Relaxed structures: amorphous Zr53Hf47 oxynitride with 13% N

A learned potential made each cell by melting and quenching, and DFT then relaxed it at 0 K.

A cell of the glass, with its volume free (Hf16N8O56Zr18), relaxed in r2SCAN+rVV10:
98
Lattice="10.7132 0 0 0 10.7132 0 0 0 10.7132" pbc="T T T"
O 6.581 1.465 0.025
N 9.458 8.453 0.548
Hf 8.434 2.335 0.589
Hf 3.02 3.198 0.659
O 4.196 9.525 0.708
N 4.126 1.393 0.842
Zr 2.405 6.674 0.824
Hf 6 5.068 0.864
Hf 8.04 9.897 0.933
O 0.838 10.209 1.173
Zr 9.364 6.489 1.387
Zr 2.734 0.108 1.627
O 1.776 2.129 1.84
N 4.402 6.401 1.848
O 0.611 6.859 1.781
O 7.063 3.562 1.975
O 4.596 3.735 1.963
O 7.399 6.058 2.018
O 9.756 2.323 2.102
O 2.08 4.719 2.094
O 2.491 8.421 2.105
O 7.614 1.039 2.156
Hf 5.714 1.954 2.163
N 6.642 8.992 2.251
Hf 4.675 8.429 2.368
Zr 0.358 8.738 2.632
O 9.687 4.851 2.735
Zr 0.478 3.468 2.907
O 9.356 10.072 2.875
Hf 3.727 5 3.347
O 9.404 7.551 3.31
O 3.728 10.479 3.311
Zr 7.701 4.93 3.756
Hf 7.879 8.842 3.808
Zr 8.932 1.199 3.857
O 5.383 1.966 4.052
O 0.213 1.839 4.291
O 8.337 3.113 4.445
O 2.957 3.355 4.399
O 4.483 8.221 4.437
O 1.204 9.358 4.377
N 5.534 4.898 4.553
O 7.393 10.678 4.599
O 7.042 7.257 4.911
O 3.039 6.114 5.006
O 0.56 4.288 5.149
Zr 3.329 9.789 5.167
O 8.67 5.404 5.524
Hf 4.854 3.102 5.581
Hf 5.124 6.708 5.572
O 9.252 9.138 5.576
Hf 1.595 2.399 5.672
Zr 1.356 5.91 6.114
O 4.802 10.503 6.162
O 1.906 0.372 6.262
O 8.969 1.355 6.259
Zr 9.374 3.533 6.254
Zr 8.64 7.328 6.335
Zr 0.4 9.423 6.33
Zr 6.789 0.145 6.513
O 0.025 7.344 6.47
O 6.177 2.081 6.619
O 3.296 2.461 6.765
O 2.349 8.476 6.772
O 7.092 8.84 7.09
N 0.467 2.531 7.427
O 5.183 4.181 7.508
N 4.776 6.917 7.564
O 7.997 3.601 7.743
O 10.162 5.001 7.729
O 2.193 5.097 7.692
Hf 2.577 1.223 8.236
O 8.178 6.899 8.193
N 10.531 10.189 8.185
Zr 9.479 1.203 8.34
O 7.41 0.891 8.388
Zr 6.189 2.713 8.634
Hf 3.97 5.287 8.699
Hf 3.104 8.412 8.665
O 4.823 9.391 8.682
O 4.543 1.403 8.774
Zr 6.33 7.913 8.755
Zr 0.666 4.016 9.07
Hf 8.448 5.116 9.078
O 2.431 10.266 9.337
O 2.029 2.466 9.672
O 9.781 2.873 9.747
O 3.832 6.95 9.921
O 1.468 7.882 9.921
O 6.687 6.196 9.995
O 4.747 4.026 10.122
Zr 0.167 9.453 10.121
Hf 5.186 0.055 10.171
O 7.351 3.806 10.213
O 6.796 9.375 10.173
O 2.216 4.91 10.258
O 9.89 5.382 10.428
O 9.207 0.501 10.492

A cell of the glass, with its volume free (Hf16N8O56Zr18), relaxed in r2SCAN+rVV10:
98
Lattice="10.6973 0 0 0 10.6973 0 0 0 10.6973" pbc="T T T"
Hf 4.149 8.632 0.113
O 0.083 2.636 0.299
Zr 4.22 5.292 0.359
O 8.34 5.279 0.511
O 4.619 1.888 0.57
N 2.233 8.056 0.635
O 6.819 0.658 0.725
O 8.127 2.746 0.724
Hf 9.293 7.031 0.783
O 5.262 7.097 0.795
Hf 0.551 9.744 0.839
O 2.635 4.027 0.872
O 9.427 10.569 0.943
Hf 9.631 3.935 1.316
Hf 3.215 0.762 1.522
O 7.717 7.946 1.632
Hf 6.313 2.524 1.679
N 4.242 9.699 1.824
O 10.695 8.135 2.142
Zr 7.42 10.025 2.208
O 4.275 5.412 2.407
O 9.793 5.629 2.477
O 1.591 10.295 2.534
Zr 2.47 8.372 2.65
O 7.024 4.788 2.786
Zr 6.172 6.689 2.816
O 2.195 2.043 2.86
Zr 3.047 3.872 2.97
O 4.808 2.946 3.183
N 6.874 1.295 3.305
O 9.316 3.119 3.268
O 4.267 7.69 3.506
O 1.844 6.681 3.672
O 6.459 8.821 3.743
N 8.767 10.162 3.675
Hf 10.55 6.941 3.848
O 8.216 6.882 4.092
O 4.002 0.665 4.205
Zr 8.411 4.748 4.293
Hf 8.771 1.38 4.35
Zr 1.915 0.675 4.501
Hf 4.72 9.479 4.591
O 2.541 9.25 4.701
Hf 5.548 1.871 4.809
O 5.611 5.896 4.76
O 10.674 0.859 4.92
O 2.784 4.523 4.856
Zr 3.506 6.439 4.988
Zr 8.26 8.733 5.03
O 10.34 5.362 5.104
N 10.27 8.331 5.328
O 7.226 3.157 5.395
O 1.885 2.297 5.8
O 5.801 0.066 5.945
O 4.722 8.19 6.111
O 8.494 0.989 6.324
O 4.733 3.062 6.311
O 8.068 5.296 6.374
O 9.955 3.172 6.508
Zr 5.971 4.901 6.488
O 2.363 7.126 6.537
Zr 1.144 8.726 6.541
O 1.874 -0.001 6.616
Hf 2.801 3.674 6.86
O 4.019 5.464 6.865
Hf 0.085 1.289 6.982
O 7.672 8.855 7.014
Hf 10.122 5.198 7.111
Hf 8.158 2.74 7.432
O 10.567 9.973 7.835
O 1.257 4.665 7.913
O 10.639 7.15 7.867
Zr 4.174 7.366 7.854
Zr 6.35 10.29 7.958
O 5.992 6.317 8.131
O 6.485 3.778 8.169
O 1.491 1.976 8.391
Hf 9.128 8.599 8.429
O 4.453 0.774 8.499
O 2.511 8.778 8.504
Zr 2.569 0.191 8.616
O 9.495 1.706 8.62
O 8.942 4.394 8.614
O 6.897 1.473 8.701
O 3.476 3.554 8.937
O 5.172 8.934 8.975
Hf 5.167 2.59 9.34
O 7.968 9.978 9.301
Zr 7.299 5.321 9.461
O 3.339 6.434 9.545
Zr 1.29 6.984 9.64
O 8.312 7.137 9.578
Zr 1.365 3.671 9.902
O 10.439 8.377 10.212
Zr 8.544 1.062 10.283
N 2.135 0.148 10.626
N 0.367 5.46 10.579
N 5.82 4.145 10.677

A cell of the glass, with its volume free (Hf16N8O56Zr18), relaxed in r2SCAN+rVV10:
98
Lattice="10.5171 0 0 0 10.5171 0 0 0 10.5171" pbc="T T T"
O 0.844 7.24 0.061
Zr 9.253 7.623 0.281
O 5.691 9.162 0.643
O 2.343 5.075 0.763
O 8.524 1.58 0.899
Hf 9.073 3.688 0.961
O 3.027 9.118 1.016
O 8.415 9.509 1.035
O 2.623 2.413 1.075
O 6.948 3.791 1.139
O 0.784 10.504 1.112
N 9.573 5.624 1.206
O 5.017 6.048 1.29
O 7.493 7.215 1.289
Zr 4.506 0.391 1.472
Hf 4.107 4.232 1.712
Hf 1.012 6.212 1.791
O 0.12 2.475 1.856
O 6.563 0.548 1.98
Hf 9.478 0.336 2.238
O 4.848 2.352 2.186
O 0.022 8.151 2.245
Hf 6.844 8.926 2.397
Hf 7.137 5.619 2.535
Hf 1.836 9.289 2.893
O 2.971 0.642 3.014
Hf 6.811 2.4 2.986
Zr 1.699 2.3 3.099
O 8.411 3.837 3.118
O 2.478 4.245 3.123
N 2.589 7.225 3.106
O 5.091 9.65 3.328
O 5.718 4.343 3.425
O 6.194 7.28 3.429
O 8.495 9.232 3.583
O 0.488 0.428 3.702
O 8.507 1.323 3.725
O 0.215 5.844 3.741
O 8.3 6.069 4.239
Hf 4.402 7.736 4.168
Hf 9.613 7.682 4.165
O 0.379 2.822 4.629
Hf 2.178 5.758 4.584
O 0.84 8.607 4.562
O 3.129 9.356 4.74
N 5.904 2.065 4.85
Hf 9.489 4.447 4.881
Zr 4.187 0.688 4.992
N 4.152 5.78 4.974
O 3.259 2.672 5.078
Zr 9.767 1.143 5.4
Hf 4.961 3.956 5.387
O 8.49 2.865 6.02
O 0.906 4.788 5.953
O 9.921 7.624 6.207
O 4.813 7.999 6.169
O 2.214 6.99 6.324
Zr 1.755 9.164 6.286
O 8.224 0.12 6.455
O 2.647 0.718 6.552
O 0.074 10.168 6.574
N 5.263 0.177 6.747
Zr 6.822 1.56 6.68
Zr 1.884 2.933 6.698
O 6.036 5.1 6.734
O 9.133 5.167 6.842
O 7.538 7.936 6.851
O 0.13 2.144 7.168
O 3.338 4.449 7.207
Zr 4.241 6.33 7.169
Zr 0.443 6.39 7.452
Hf 5.918 8.915 7.62
Hf 9.168 9.073 7.644
O 5.305 2.644 7.719
Hf 7.469 6.1 7.83
Zr 9.259 3.421 8.143
O 1.192 8.305 8.088
Zr 4.011 0.853 8.429
O 0.741 4.707 8.523
O 7.744 1.89 8.711
O 2.456 2.597 8.719
N 5.77 7.01 8.714
O 9.175 7.108 8.756
O 4.222 9.272 8.83
O 7.463 9.594 8.804
O 3.203 6.533 9.038
N 7.828 4.517 9.187
O 2.193 0.32 9.354
Zr 2.638 4.592 9.356
Zr 6.2 3.267 9.526
O 10.001 9.451 9.56
O 10.197 2.929 9.895
Zr 1.472 9.081 9.973
N 5.331 1.196 10.093
O 4.448 4.019 10.185
Zr 7.261 0.36 10.332
Zr 4.677 7.523 10.36
Zr 1.19 1.723 10.465

A cell of the glass, with its volume free (Hf17N10O57Zr19), relaxed in r2SCAN+rVV10:
103
Lattice="10.9222 0 0 0 10.9222 0 0 0 10.9222" pbc="T T T"
O 0.213 1.138 0.258
O 3.143 3.342 0.413
Zr 9.105 7.847 0.496
O 2.539 7.364 0.641
O 7.079 7.973 0.646
Zr 9.18 0.317 0.693
N 6.083 5.141 0.752
O 4.701 9.032 0.832
N 9.932 3.631 0.873
O 1.219 4.902 0.936
O 7.066 0.08 1.1
Hf 1.216 2.813 1.125
Hf 3.265 10.624 1.2
Zr 7.809 4.097 1.288
O 8.709 5.993 1.376
Hf 5.411 6.985 1.37
O 0.065 7.139 1.372
Zr 4.549 3.99 1.735
N 9.488 9.492 1.76
O 1.849 9.562 1.931
O 2.328 1.338 1.992
Hf 10.499 5.245 2.138
O 8.702 1.615 2.245
O 6.28 2.95 2.195
O 4.759 0.493 2.336
O 4.084 5.826 2.504
Zr 1.77 7.803 2.64
Hf 6.695 1.051 2.926
O 0.516 3.366 3.004
O 6.372 6.789 3.143
O 3.377 3.383 3.332
O 8.808 4.419 3.352
O 0.851 5.896 3.721
Zr 9.461 9.569 3.741
Hf 3.456 1.31 3.829
O 3.481 7.985 3.898
O 0.388 8.539 4.029
Zr 9.515 2.463 4.069
O 9.097 7.499 4.136
O 10.396 0.548 4.235
O 7.506 10.409 4.166
Hf 7.766 5.984 4.467
O 5.337 1.376 4.597
Zr 1.813 4.063 4.568
Hf 4.806 6.546 4.617
N 2.435 10.648 4.579
O 7.746 1.977 4.695
O 6.057 4.787 5.006
O 2.179 2.176 5.23
O 3.477 5.147 5.35
Zr 10.794 6.94 5.322
O 6.649 7.301 5.532
O 10.797 3.054 5.578
Hf 0.921 0.561 5.7
Zr 3.286 9.177 5.683
Hf 6.698 0.41 5.916
O 9.095 5.686 5.993
O 1.639 7.802 6.19
O 0.971 5.297 6.28
Zr 5.145 3.777 6.499
N 4.284 7.372 6.55
N 5.028 10.084 6.477
O 10.442 10.159 6.584
O 7.595 9.684 7.131
O 5.415 1.799 7.217
O 2.717 3.653 7.211
O 10.152 7.635 7.23
Hf 6.12 8.189 7.23
O 7.997 1.273 7.259
Zr 2.74 6.102 7.251
O 2.215 10.28 7.307
Hf 0.702 3.522 7.429
O 0.466 1.484 7.628
O 6.754 4.017 7.651
Hf 0.773 8.839 7.8
Hf 9.051 6.148 8.005
O 4.448 5.033 8.114
Zr 9.048 10.669 8.152
Zr 4.352 0.094 8.251
O 10.002 4.337 8.352
N 7.204 6.782 8.477
O 3.087 1.622 8.725
Zr 6.905 2.248 8.843
N 2.026 7.604 8.861
O 1.876 5.093 9.038
O 5.164 9.079 8.992
O 10.906 10.104 9.194
Hf 3.286 3.522 9.269
Hf 1.325 0.713 9.401
O 5.939 0.516 9.485
Zr 6.089 5.3 9.471
N 8.715 1.305 9.726
O 1.066 2.852 9.68
O 5.253 3.25 9.743
O 10.083 6.869 9.79
Zr 9.821 3.022 9.945
Hf 3.52 8.323 10.024
O 7.826 3.879 10.06
O 8.456 9.572 10.057
N 2.925 10.412 10.109
O 4.764 6.72 10.219
Zr 1.111 6.404 10.433
Zr 6.458 9.72 10.631

A cell of the glass, with its volume free (Hf16N8O56Zr18), relaxed in r2SCAN+rVV10:
98
Lattice="10.5781 0 0 0 10.5781 0 0 0 10.5781" pbc="T T T"
Zr 8.384 4.423 0.096
O 8.444 2.427 0.184
Hf 5.094 1.396 0.421
O 10.221 5.188 0.449
Hf 5.028 4.66 0.628
Hf 8.317 8.527 0.66
O 8.504 10.528 0.777
Hf 1.591 4.864 1.018
Zr 5.083 8.257 1.142
O 0.451 1.332 1.334
Zr 0.993 8.257 1.349
O 6.973 4.803 1.483
O 3.145 1.467 1.677
O 5.251 10.359 1.739
O 5.381 2.909 1.831
Hf 9.274 1.514 2.012
O 3.548 4.814 2.028
O 3.144 8.4 2.075
O 9.633 7.971 2.184
O 6.968 8.351 2.183
O 5.077 6.686 2.477
O 1.554 3.568 2.622
N 1.247 6.442 2.601
O 9.279 3.518 2.652
O 1.129 9.732 2.797
Hf 3.186 10.317 2.945
O 7.455 1.59 3.254
Zr 3.617 3.065 3.299
Zr 7.237 3.781 3.329
Zr 3.184 6.508 3.452
Zr 9.975 6.552 3.693
O 7.908 5.942 3.825
Hf 6.184 0.13 3.936
O 4.531 1.225 3.929
Hf 6.46 7.337 3.892
N 10.122 1.215 4
O 4.795 9.165 3.963
Hf 0.425 3.155 4.216
O 5.417 3.987 4.233
O 2.253 2.36 4.722
O 3.047 4.925 4.782
Zr 0.421 9.891 4.767
O 7.178 8.937 4.88
N 2.52 10.195 4.887
O 0.202 5.113 5.021
O 4.845 6.878 5.08
O 2.328 7.502 5.147
O 10.019 7.957 5.082
O 8.252 3.606 5.234
Zr 8.755 1.562 5.602
O 6.741 0.958 5.743
Hf 3.827 8.814 5.769
O 9.251 10.24 5.942
Zr 4.85 4.923 6.081
O 0.045 2.481 6.238
Hf 2.622 1.145 6.376
Zr 1.653 5.939 6.389
Hf 8.293 8.597 6.686
O 6.545 5.984 6.818
N 4.344 0.086 6.93
O 3.94 2.818 6.888
O 6.235 3.563 6.915
O 1.1 10.312 6.89
Zr 7.952 4.539 7.171
Hf 5.678 1.679 7.302
N 3.493 5.539 7.529
O 6.484 8.539 7.589
O 8.515 2.148 7.745
O 1.222 4.388 7.711
O 8.767 6.751 7.655
O 3.873 8.176 7.671
N 1.119 7.311 7.983
Zr 0.036 2.757 8.215
O 2.017 1.853 8.259
N 8.878 9.557 8.462
Zr 3.019 3.726 8.602
Zr 0.368 9.533 8.619
O 9.468 4.464 8.697
Zr 4.929 9.636 8.755
Zr 6.725 6.849 8.851
N 6.234 0.846 9.145
Hf 2.996 6.965 9.082
O 6.996 4.733 9.153
O 10.461 0.986 9.289
Hf 10.255 6.444 9.268
Hf 8.309 0.74 9.382
O 3.735 0.505 9.894
O 4.657 3.131 9.89
O 3.835 8.519 10.12
O 1.461 3.284 10.171
O 3.192 5.132 10.163
O 8.242 6.676 10.231
O 6.488 8.717 10.16
O 5.302 6.48 10.294
O 10.157 8.227 10.289
O 1.484 9.748 10.346
Zr 1.796 1.194 10.51
O 1.516 6.744 10.522

A cell of the glass, with its volume free (Hf16N8O56Zr18), relaxed in r2SCAN+rVV10:
98
Lattice="10.6133 0 0 0 10.6133 0 0 0 10.6133" pbc="T T T"
O 3.017 7.208 0.042
O 9.322 1.405 0.101
Zr 4.828 8.549 0.244
O 1.359 10.593 0.205
N 8.499 9.374 0.539
O 5.941 4.669 0.62
Hf 1.771 5.708 0.747
O 6.603 2.198 0.794
Zr 10.316 3.311 0.937
O 0.507 8.28 1.022
O 3.679 4.897 1.221
Hf 10.155 10.483 1.237
N 5.853 10.12 1.252
O 10.414 5.431 1.411
O 3.402 1.625 1.526
O 6.005 7.404 1.505
Hf 4.748 3.293 1.717
O 8.441 3.795 1.702
O 3.264 9.131 1.789
O 1.472 3.873 1.942
Zr 7.229 5.77 1.853
O 8.642 7.241 1.919
O 0.065 1.785 2.305
Zr 7.376 8.928 2.405
N 8.378 0.329 2.634
O 2.063 6.442 2.624
Hf 4.366 10.584 2.598
Zr 7.627 2.215 2.754
Hf 1.614 8.417 2.783
O 6.339 4.152 3.113
O 0.356 9.957 3.136
O 5.674 1.603 3.177
Zr 1.85 2.228 3.303
Zr 0.523 5.381 3.384
O 3.819 3.427 3.751
O 7.131 6.547 3.849
O 5.47 9.269 3.845
O 0.2 7.329 4.139
N 3.124 0.728 4.243
O 8.534 8.837 4.199
Hf 9.486 0.121 4.399
N 1.315 3.866 4.531
O 2.71 8.139 4.454
O 9.416 4.985 4.566
O 8.515 2.105 4.704
Hf 8.887 7.026 4.941
Hf 4.755 1.864 4.962
Hf 6.349 4.997 5.017
O 0.492 1.501 5.054
O 4.595 5.952 5.128
Zr 4.597 8.142 5.211
Hf 3.061 4.53 5.518
Zr 10.169 3.325 5.615
N 6.046 3.194 6.034
O 1.77 5.999 6.023
Hf 1.419 8.035 6.079
O 8.397 10.447 6.11
O 0.406 9.826 6.177
Zr 2.072 0.59 6.297
O 3.289 2.574 6.261
O 7.509 6.061 6.334
O 5.622 0.559 6.368
N 3.188 9.427 6.511
O 9.94 7.552 6.594
Hf 7.473 1.489 6.832
O 5.674 8.159 6.933
O 9.002 2.714 7.204
O 0.538 3.89 7.34
O 3.539 4.768 7.564
Hf 9.366 9.297 7.613
Zr 4.715 9.931 7.833
Zr 4.82 3.032 7.891
O 1.884 7.626 8.004
O 1.212 1.043 8.12
Zr 1.408 5.542 8.108
Zr 6.765 6.69 8.197
O 3.827 1.161 8.256
O 8.623 0.459 8.463
N 6.059 4.707 8.602
O 6.645 2.047 8.692
O 8.288 7.919 8.655
Zr 10.142 2.006 8.783
O 10.477 9.115 9.206
O 6.077 9.655 9.337
O 5.195 7.092 9.411
O 3.434 9.673 9.578
O 9.346 3.72 9.684
O 2.363 4.808 9.667
O 0.448 6.504 9.757
Hf 4.371 5.264 9.893
Hf 1.684 8.621 9.854
Zr 2.647 1.353 9.983
O 4.229 3.033 9.982
Zr 7.312 3.749 9.958
O 1.07 2.591 10.148
O 7.913 5.948 10.31
Zr 7.243 0.313 10.44
Hf 9.318 7.462 10.546
